Relaxed structures from a DFT study of In on Zr's site in ZrO2 (P21/c)

They can include metastable forms and reference structures, such as a clean host or a free molecule. Learned potentials proposed many of the starting structures, and made any amorphous part.

A periodic cell (InO96Zr47, net moment 1 μB), relaxed in HSE06:
144
Lattice="-4.2917 -10.4497 -5.2508 4.2917 -10.4497 5.2508 -11.1685 5.2249 5.2802" pbc="T T T"
Zr -3.379 -10.232 -3.72
O -4.951 -9.107 -2.73
O -4.505 -11.786 -2.476
O -4.5 -6.571 -2.49
O -2.62 -14.776 -1.832
O -7.762 -9.533 -1.84
O -2.617 -9.549 -1.828
O -2.617 -4.347 -1.831
Zr -6.061 -10.669 -1.515
Zr -6.056 -5.44 -1.515
Zr -3.823 -13.284 -1.097
Zr -8.962 -8.058 -1.083
Zr -3.822 -8.063 -1.092
O -2.101 -17.399 -0.789
O -7.266 -12.151 -0.763
O -2.123 -12.166 -0.786
O -12.414 -6.938 -0.764
O -7.271 -6.912 -0.752
O -2.116 -6.937 -0.78
O -0.19 -19.596 -0.074
O -5.388 -14.403 -0.113
O -0.226 -14.397 -0.123
O -10.524 -9.176 -0.1
O -5.386 -9.18 -0.111
O -0.246 -9.169 -0.129
O -10.527 -3.955 -0.103
O -5.377 -3.953 -0.111
O -0.219 -3.965 -0.122
O -4.934 -11.721 0.145
O -4.931 -6.493 0.139
O -10.082 -6.494 0.151
O -3.053 -13.97 0.794
O -8.187 -8.752 0.79
O -3.061 -8.731 0.803
O -13.326 -3.522 0.816
O -8.186 -3.537 0.802
O -3.047 -3.503 0.794
Zr -1.332 -18.072 1.108
Zr -6.495 -12.841 1.123
Zr -1.356 -12.845 1.111
Zr -11.646 -7.618 1.125
Zr -6.491 -7.615 1.119
Zr -1.36 -7.593 1.104
Zr -11.638 -2.394 1.129
Zr -6.481 -2.4 1.11
Zr -1.328 -2.377 1.089
Zr -4.245 -15.458 1.538
Zr 0.917 -15.459 1.536
Zr -4.249 -10.229 1.537
Zr 0.814 -10.177 1.483
Zr -4.242 -4.991 1.53
Zr 0.907 -5 1.526
Zr -4.239 0.222 1.529
Zr -9.399 -10.218 1.552
Zr -9.398 -5.009 1.557
O -2.546 -11.355 1.85
O -2.541 -6.111 1.847
O -2.535 -0.897 1.841
O -2.543 -16.584 1.852
O -7.699 -11.351 1.873
O -7.718 -6.176 1.924
O -12.832 -6.128 1.872
O -7.679 -0.911 1.86
O -5.81 -14.334 2.519
O -0.651 -14.33 2.503
O -10.963 -9.107 2.535
O -5.804 -9.103 2.519
O -0.709 -9.093 2.494
O -10.953 -3.892 2.53
O -5.816 -3.889 2.522
O -0.656 -3.878 2.504
O -5.807 1.342 2.513
O -0.208 -11.782 2.741
O -5.363 -17.017 2.768
O -10.505 -11.768 2.788
O -5.365 -11.794 2.771
O -10.508 -6.576 2.787
O -5.358 -6.561 2.766
O -0.207 -6.565 2.756
O -10.502 -1.351 2.775
O -5.351 -1.346 2.766
O 1.62 -9.566 3.33
O -8.63 -14.778 3.436
O -3.472 -14.767 3.42
O -3.481 -9.56 3.432
O -8.6 -9.484 3.426
O -8.611 -4.305 3.429
O -3.479 -4.319 3.427
O -8.619 0.905 3.438
Zr -6.927 -15.9 3.749
Zr -6.922 -10.673 3.744
Zr -1.772 -10.679 3.741
Zr -12.088 -5.456 3.75
Zr -1.763 -5.44 3.738
Zr -12.083 -10.677 3.759
Zr -6.902 -5.418 3.753
Zr -12.074 -0.233 3.76
Zr -6.915 -0.218 3.751
Zr 0.487 -8.074 4.144
Zr -9.821 -13.281 4.183
Zr -4.675 -13.292 4.168
Zr 0.508 -13.268 4.151
Zr -9.862 -8.07 4.197
Zr -4.655 -8.054 4.156
Zr -9.819 -2.829 4.174
Zr -4.668 -2.828 4.173
Zr -9.845 2.403 4.188
O 2.213 -12.208 4.423
O -2.971 -12.163 4.483
O -8.122 -12.143 4.495
O -2.959 -6.938 4.47
O -8.116 -1.705 4.484
O -8.195 -6.834 4.618
O -6.24 -9.17 5.146
O -1.085 -9.182 5.133
O -6.236 -3.953 5.149
O -10.945 -11.71 5.413
O -5.781 -11.715 5.397
O -0.634 -11.721 5.382
O -10.985 -6.489 5.397
O -5.777 -6.508 5.378
O -0.636 -6.495 5.388
O -10.948 -1.27 5.405
O -5.789 -1.265 5.404
O -10.882 3.917 5.469
O 1.258 -8.755 6.02
O -9.036 -8.779 6.058
O -3.908 -8.739 6.053
O -9.081 -3.496 6.054
O -3.909 -3.515 6.061
O -9.049 1.7 6.065
Zr -7.272 -7.699 6.376
Zr -2.198 -7.614 6.368
Zr -7.358 -2.383 6.382
Zr -5.076 -10.247 6.809
O -8.579 -6.135 6.804
Zr -5.117 -5.003 6.804
O -8.549 -11.369 7.129
O -3.409 -6.134 7.11
O -8.553 -0.902 7.123
O -6.654 -9.144 7.789
O -6.646 -3.839 7.767
O -6.276 -6.59 7.99
In -7.771 -5.36 9.046

A periodic cell (InO96Zr47, charge +1, net moment 2 μB), relaxed in HSE06:
144
Lattice="-4.2917 -10.4497 -5.2508 4.2917 -10.4497 5.2508 -11.1685 5.2249 5.2802" pbc="T T T"
Zr -3.388 -10.225 -3.712
O -4.953 -9.097 -2.739
O -4.504 -11.791 -2.49
O -4.498 -6.552 -2.499
O -2.606 -4.317 -1.856
O -2.627 -14.785 -1.837
O -2.629 -9.55 -1.825
O -7.759 -9.531 -1.835
Zr -6.06 -10.667 -1.519
Zr -6.066 -5.444 -1.513
Zr -3.826 -13.291 -1.097
Zr -8.97 -8.06 -1.075
Zr -3.821 -8.048 -1.097
O -2.118 -17.392 -0.77
O -7.254 -12.153 -0.767
O -2.12 -12.174 -0.79
O -12.419 -6.938 -0.758
O -2.116 -6.928 -0.794
O -7.289 -6.89 -0.708
O -0.226 -19.627 -0.116
O -5.387 -14.41 -0.111
O -0.257 -14.417 -0.134
O -10.525 -9.178 -0.101
O -5.389 -9.176 -0.113
O -0.25 -9.161 -0.12
O -10.542 -3.963 -0.091
O -5.37 -3.958 -0.122
O -0.233 -3.953 -0.117
O -4.925 -11.72 0.137
O -4.931 -6.5 0.131
O -10.088 -6.495 0.152
O -3.053 -13.974 0.791
O -8.185 -8.764 0.801
O -3.061 -8.728 0.797
O -8.169 -3.59 0.786
O -13.363 -3.503 0.828
O -3.041 -3.499 0.77
Zr -1.342 -18.056 1.115
Zr -1.355 -12.851 1.099
Zr -6.487 -12.849 1.123
Zr -6.473 -7.652 1.118
Zr -11.661 -7.619 1.116
Zr -1.365 -7.587 1.097
Zr -11.649 -2.392 1.129
Zr -6.488 -2.402 1.105
Zr -1.334 -2.395 1.102
Zr -4.252 -15.46 1.54
Zr 0.922 -15.433 1.517
Zr -9.391 -10.238 1.545
Zr -4.241 -10.237 1.532
Zr 0.774 -10.175 1.505
Zr -4.23 -4.999 1.516
Zr 0.897 -5.007 1.529
Zr -4.245 0.221 1.534
Zr -9.436 -4.999 1.56
O -2.531 -11.352 1.849
O -2.537 -6.105 1.839
O -2.535 -0.903 1.832
O -2.557 -16.6 1.869
O -7.691 -11.362 1.856
O -12.864 -6.127 1.865
O -7.688 -0.94 1.873
O -7.772 -6.24 1.985
O -5.815 -14.344 2.526
O -0.653 -14.321 2.502
O -10.985 -9.129 2.52
O -5.805 -9.117 2.512
O -0.7 -9.087 2.508
O -10.968 -3.903 2.533
O -5.812 -3.897 2.506
O -0.666 -3.876 2.505
O -5.809 1.333 2.518
O -0.19 -11.773 2.738
O -5.346 -6.556 2.74
O -5.369 -17.023 2.772
O -10.523 -11.814 2.771
O -5.357 -11.805 2.767
O -10.556 -6.585 2.765
O -0.218 -6.566 2.761
O -10.513 -1.373 2.779
O -5.349 -1.354 2.764
O -8.642 -14.777 3.439
O -3.469 -14.764 3.407
O -8.659 -9.579 3.446
O -3.481 -9.557 3.427
O 1.662 -9.56 3.379
O -8.602 -4.283 3.409
O -3.481 -4.317 3.415
O -8.6 0.898 3.437
Zr -6.93 -15.903 3.749
Zr -6.924 -10.692 3.742
Zr -1.785 -10.68 3.749
Zr -6.84 -5.366 3.733
Zr -1.774 -5.448 3.745
Zr -12.098 -10.697 3.752
Zr -12.105 -5.455 3.75
Zr -12.065 -0.216 3.751
Zr -6.914 -0.228 3.754
Zr 0.481 -13.281 4.137
Zr -9.915 -8.101 4.128
Zr -9.821 -13.279 4.182
Zr -4.684 -13.304 4.171
Zr -4.673 -8.065 4.157
Zr 0.476 -8.069 4.161
O -8.137 -6.934 4.162
Zr -9.821 -2.843 4.173
Zr -4.647 -2.818 4.176
Zr -9.828 2.384 4.176
O 2.203 -12.158 4.387
O -8.117 -12.175 4.487
O -2.981 -12.164 4.489
O -2.982 -6.931 4.477
O -8.134 -1.709 4.515
O -6.203 -9.242 5.122
O -1.091 -9.188 5.137
O -6.223 -3.927 5.155
O -5.78 -11.755 5.404
O -10.946 -11.718 5.406
O -0.638 -11.728 5.376
O -10.969 -6.478 5.386
O -5.847 -6.478 5.359
O -0.645 -6.503 5.391
O -10.946 -1.272 5.408
O -5.791 -1.269 5.4
O -10.955 3.963 5.426
O 1.252 -8.754 6.032
O -9.123 -8.642 6.025
O -3.91 -8.744 6.051
O -9.037 -3.606 6.055
O -3.902 -3.523 6.063
O -9.066 1.699 6.065
In -7.259 -7.775 6.37
Zr -2.206 -7.622 6.372
Zr -7.352 -2.393 6.38
Zr -5.077 -10.257 6.801
Zr -5.117 -5.019 6.806
O -8.558 -6.091 6.985
O -8.534 -11.315 7.091
O -3.416 -6.139 7.113
O -8.579 -0.939 7.128
O -6.618 -9.169 7.824
O -6.698 -3.906 7.776
O -6.232 -6.543 8.076
Zr -7.751 -5.413 9.054

A periodic cell (InO96Zr47, net moment 1 μB), relaxed in HSE06:
144
Lattice="-4.2917 -10.4497 -5.2508 4.2917 -10.4497 5.2508 -11.1685 5.2249 5.2802" pbc="T T T"
Zr -3.391 -10.227 -3.732
O -4.953 -9.106 -2.745
O -4.502 -11.79 -2.489
O -4.499 -6.566 -2.497
O -2.604 -4.311 -1.861
O -2.632 -14.779 -1.835
O -7.758 -9.527 -1.831
O -2.624 -9.548 -1.835
Zr -6.057 -10.665 -1.517
Zr -6.058 -5.444 -1.519
Zr -3.823 -13.288 -1.094
Zr -8.968 -8.054 -1.077
Zr -3.808 -8.053 -1.097
O -2.118 -17.395 -0.781
O -7.254 -12.152 -0.769
O -2.118 -12.162 -0.784
O -12.403 -6.936 -0.761
O -2.107 -6.936 -0.788
O -7.283 -6.889 -0.714
O -0.225 -19.633 -0.131
O -5.384 -14.408 -0.112
O -0.279 -14.422 -0.141
O -10.523 -9.171 -0.105
O -5.384 -9.171 -0.111
O -0.222 -9.184 -0.13
O -10.534 -3.956 -0.096
O -5.367 -3.958 -0.124
O -0.23 -3.955 -0.112
O -4.928 -11.717 0.14
O -4.927 -6.5 0.132
O -10.078 -6.488 0.153
O -3.052 -13.968 0.793
O -8.181 -8.758 0.795
O -3.047 -8.742 0.794
O -8.169 -3.578 0.791
O -13.358 -3.511 0.816
O -3.04 -3.515 0.781
Zr -1.338 -18.07 1.104
Zr -6.49 -12.846 1.124
Zr -1.345 -12.842 1.105
Zr -11.659 -7.608 1.116
Zr -6.473 -7.644 1.118
Zr -1.33 -7.627 1.103
Zr -11.651 -2.387 1.126
Zr -6.488 -2.39 1.104
Zr -1.337 -2.387 1.105
Zr -4.245 -15.457 1.536
Zr 0.919 -15.441 1.509
Zr -9.391 -10.234 1.54
Zr -4.241 -10.232 1.54
Zr 0.935 -10.246 1.518
Zr -4.221 -5.008 1.519
Zr 0.896 -5 1.526
Zr -4.243 0.225 1.534
Zr -9.432 -4.992 1.563
O -2.529 -6.129 1.841
O -2.549 -16.597 1.86
O -7.689 -11.359 1.853
O -2.543 -11.358 1.85
O -12.861 -6.122 1.861
O -7.689 -0.92 1.858
O -2.543 -0.904 1.853
O -7.766 -6.229 1.981
O -5.805 -14.336 2.523
O -0.653 -14.334 2.496
O -10.985 -9.119 2.516
O -5.808 -9.11 2.515
O -0.661 -9.114 2.505
O -10.964 -3.892 2.525
O -5.808 -3.894 2.507
O -0.667 -3.88 2.51
O -5.805 1.341 2.514
O -0.208 -11.795 2.748
O -5.347 -6.556 2.742
O -5.361 -17.018 2.769
O -10.52 -11.794 2.771
O -5.361 -11.797 2.773
O -10.554 -6.575 2.763
O -0.209 -6.573 2.757
O -10.514 -1.354 2.778
O -5.351 -1.349 2.76
O -8.621 -14.763 3.433
O -3.466 -14.764 3.409
O -8.652 -9.568 3.42
O 1.675 -9.556 3.408
O -3.479 -9.548 3.426
O -8.605 -4.285 3.422
O -3.479 -4.322 3.418
O -8.604 0.907 3.432
Zr -6.925 -15.895 3.744
Zr -12.103 -10.696 3.75
Zr -1.769 -10.67 3.732
Zr -1.772 -5.453 3.739
Zr -6.841 -5.365 3.738
Zr -6.916 -0.22 3.744
Zr -6.93 -10.68 3.751
Zr -12.094 -5.447 3.759
Zr -12.067 -0.216 3.755
Zr 0.486 -13.282 4.143
Zr -9.925 -8.112 4.129
Zr 0.471 -8.075 4.148
Zr -9.832 -13.288 4.172
Zr -4.676 -13.294 4.17
Zr -4.689 -8.061 4.17
O -8.149 -6.929 4.169
Zr -9.821 -2.831 4.182
Zr -4.649 -2.817 4.174
Zr -9.826 2.393 4.178
O -8.124 -12.161 4.49
O -2.973 -12.163 4.484
O 2.188 -12.162 4.457
O -2.984 -6.929 4.479
O -8.119 -1.695 4.494
O -6.218 -9.225 5.134
O -1.092 -9.182 5.134
O -6.225 -3.919 5.152
O -10.948 -11.723 5.403
O -5.782 -11.745 5.406
O -0.636 -11.72 5.38
O -10.949 -6.509 5.388
O -5.848 -6.474 5.356
O -0.643 -6.499 5.385
O -10.946 -1.268 5.407
O -5.781 -1.262 5.392
O -10.949 3.95 5.42
O -9.119 -8.721 5.977
O 1.246 -8.748 6.036
O -3.91 -8.736 6.054
O -9.065 -3.494 6.064
O -3.9 -3.519 6.057
O -9.064 1.709 6.068
In -7.341 -7.703 6.413
Zr -2.205 -7.614 6.367
Zr -7.354 -2.381 6.376
Zr -5.098 -10.233 6.8
Zr -5.125 -5.018 6.805
O -8.546 -11.337 7.108
O -8.527 -6.08 7.07
O -3.401 -6.125 7.105
O -8.565 -0.903 7.117
O -6.636 -9.143 7.825
O -6.666 -3.873 7.773
O -6.162 -6.531 8.086
Zr -7.776 -5.458 8.985

A periodic cell (InO96Zr47, charge -1), relaxed in HSE06:
144
Lattice="-4.2917 -10.4497 -5.2508 4.2917 -10.4497 5.2508 -11.1685 5.2249 5.2802" pbc="T T T"
Zr -3.386 -10.24 -3.732
O -4.952 -9.111 -2.736
O -4.505 -11.788 -2.475
O -4.497 -6.576 -2.5
O -2.617 -14.772 -1.837
O -7.776 -9.55 -1.821
O -2.616 -9.555 -1.832
O -2.627 -4.347 -1.833
Zr -6.065 -10.673 -1.512
Zr -6.054 -5.443 -1.521
Zr -3.819 -13.285 -1.097
Zr -8.967 -8.057 -1.086
Zr -3.815 -8.066 -1.1
O -2.105 -17.384 -0.784
O -7.264 -12.164 -0.776
O -2.113 -12.163 -0.788
O -12.401 -6.944 -0.774
O -7.255 -6.939 -0.782
O -2.105 -6.946 -0.793
O -0.201 -19.615 -0.093
O -5.384 -14.4 -0.118
O -0.232 -14.406 -0.13
O -10.529 -9.181 -0.109
O -5.385 -9.179 -0.113
O -0.226 -9.182 -0.132
O -10.527 -3.958 -0.107
O -5.383 -3.953 -0.116
O -0.223 -3.97 -0.125
O -4.935 -11.719 0.142
O -10.075 -6.495 0.143
O -4.926 -6.493 0.128
O -3.052 -13.961 0.796
O -8.202 -8.73 0.809
O -3.059 -8.735 0.795
O -13.338 -3.521 0.815
O -8.203 -3.504 0.81
O -3.054 -3.518 0.808
Zr -1.332 -18.077 1.099
Zr -6.499 -12.844 1.115
Zr -1.339 -12.842 1.104
Zr -11.648 -7.617 1.118
Zr -6.491 -7.613 1.11
Zr -1.344 -7.615 1.103
Zr -11.646 -2.391 1.123
Zr -6.49 -2.387 1.11
Zr -1.336 -2.377 1.096
Zr -4.243 -15.454 1.536
Zr 0.908 -15.453 1.522
Zr -9.401 -10.228 1.546
Zr -4.249 -10.229 1.537
Zr 0.905 -10.225 1.517
Zr -9.399 -5.003 1.543
Zr -4.249 -4.999 1.529
Zr 0.909 -4.997 1.519
Zr -4.243 0.226 1.532
O -2.534 -16.571 1.842
O -2.545 -11.353 1.841
O -7.683 -6.113 1.84
O -2.539 -6.123 1.84
O -7.689 -0.889 1.844
O -7.689 -11.346 1.85
O -12.83 -6.124 1.865
O -2.541 -0.893 1.852
O -5.805 -14.33 2.514
O -0.657 -14.336 2.496
O -10.961 -9.1 2.523
O -5.814 -9.106 2.514
O -0.704 -9.105 2.49
O -10.96 -3.88 2.524
O -5.812 -3.88 2.512
O -0.654 -3.884 2.506
O -5.811 1.347 2.512
O -0.215 -11.795 2.748
O -5.353 -17.018 2.766
O -10.507 -11.77 2.78
O -5.363 -11.793 2.769
O -10.503 -6.565 2.772
O -5.359 -6.571 2.758
O -0.209 -6.566 2.751
O -10.51 -1.341 2.774
O -5.363 -1.342 2.763
O -8.62 -14.775 3.437
O -3.478 -14.777 3.43
O -8.634 -9.557 3.435
O -3.489 -9.558 3.429
O 1.596 -9.523 3.39
O -8.634 -4.332 3.437
O -3.484 -4.33 3.429
O -8.638 0.907 3.432
Zr -6.923 -15.899 3.742
Zr -6.924 -10.673 3.748
Zr -1.767 -10.668 3.729
Zr -6.923 -5.451 3.741
Zr -1.772 -5.444 3.731
Zr -6.933 -0.214 3.738
Zr -12.078 -10.674 3.756
Zr -12.076 -5.452 3.752
Zr -12.076 -0.223 3.754
Zr 0.472 -8.061 4.147
Zr -9.831 -13.293 4.176
Zr -4.675 -13.282 4.166
Zr 0.506 -13.271 4.162
Zr -9.828 -8.061 4.172
Zr -4.681 -8.06 4.164
Zr -9.828 -2.834 4.174
Zr -4.681 -2.837 4.166
Zr -9.855 2.418 4.172
O -8.117 -12.164 4.483
O -2.966 -12.164 4.47
O 2.19 -12.212 4.487
O -8.107 -6.961 4.453
O -2.967 -6.943 4.465
O -8.12 -1.71 4.471
O -6.237 -9.186 5.143
O -1.095 -9.177 5.134
O -6.244 -3.958 5.137
O -10.94 -11.717 5.405
O -5.786 -11.721 5.397
O -0.638 -11.713 5.384
O -10.953 -6.502 5.393
O -5.788 -6.493 5.381
O -0.648 -6.48 5.389
O -10.943 -1.275 5.403
O -5.79 -1.269 5.394
O -10.883 3.903 5.472
O -9.067 -8.746 6.059
O -3.913 -8.729 6.056
O 1.238 -8.73 6.051
O -9.064 -3.499 6.057
O -3.912 -3.51 6.055
O -9.05 1.702 6.063
Zr -7.362 -7.598 6.381
Zr -2.202 -7.61 6.362
Zr -7.352 -2.385 6.375
Zr -5.112 -10.218 6.799
Zr -5.12 -5.01 6.803
O -8.579 -6.134 7.035
O -8.55 -11.352 7.11
O -3.387 -6.114 7.096
O -8.552 -0.899 7.115
O -6.685 -9.107 7.777
O -6.635 -3.83 7.757
O -6.18 -6.574 7.996
In -7.803 -5.397 8.986
